Relaxed crystal structures

Ca3Mn4Si4 (I4/mmm), relaxed in r2SCAN:
{"group": "I4/mmm", "cell": {"a": 4.142, "c": 24.763}, "sites": [["Ca", "2a", 0, 0, 0], ["Ca", "4e", 0, 0, 0.2982], ["Mn", "8g", 0, 0.5, 0.1055], ["Si", "4e", 0, 0, 0.4511], ["Si", "4e", 0, 0, 0.1654]]}

Mn3Ir4 (I4/mmm), relaxed in r2SCAN:
{"group": "I4/mmm", "cell": {"a": 2.73, "c": 25.702}, "sites": [["Mn", "2a", 0, 0, 0], ["Mn", "4e", 0, 0, 0.1414], ["Ir", "4e", 0, 0, 0.2872], ["Ir", "4e", 0, 0, 0.4294]]}

Mn2Ir3 (I4/mmm), relaxed in r2SCAN:
{"group": "I4/mmm", "cell": {"a": 2.727, "c": 18.446}, "sites": [["Ir", "2a", 0, 0, 0], ["Mn", "4e", 0, 0, 0.4013], ["Ir", "4e", 0, 0, 0.1979]]}

Mn3Ir4 (Immm), relaxed in r2SCAN:
{"group": "Immm", "cell": {"a": 2.732, "b": 3.658, "c": 19.175}, "sites": [["Mn", "2a", 0, 0, 0], ["Mn", "4i", 0, 0, 0.1421], ["Ir", "4i", 0, 0, 0.2881], ["Ir", "4i", 0, 0, 0.4291]]}

Mn3Ir4 (Cmmm), relaxed in r2SCAN:
{"group": "Cmmm", "cell": {"a": 3.857, "b": 27.026, "c": 3.681}, "sites": [["Ir", "2a", 0, 0, 0], ["Mn", "4i", 0, 0.1436, 0], ["Mn", "4i", 0, 0.2859, 0], ["Mn", "4i", 0, 0.4288, 0], ["Ir", "2c", 0.5, 0, 0.5], ["Ir", "4j", 0, 0.0719, 0.5], ["Ir", "4j", 0, 0.2146, 0.5], ["Ir", "4j", 0, 0.3574, 0.5]]}

Mn3Ir4 (Cmcm), relaxed in r2SCAN:
{"group": "Cmcm", "cell": {"a": 3.675, "b": 27.012, "c": 3.864}, "sites": [["Mn", "4c", 0, 0.0357, 0.25], ["Mn", "4c", 0, 0.1785, 0.25], ["Mn", "4c", 0, 0.8933, 0.25], ["Ir", "4c", 0, 0.3221, 0.25], ["Ir", "4c", 0, 0.4645, 0.25], ["Ir", "4c", 0, 0.6073, 0.25], ["Ir", "4c", 0, 0.7487, 0.25]]}
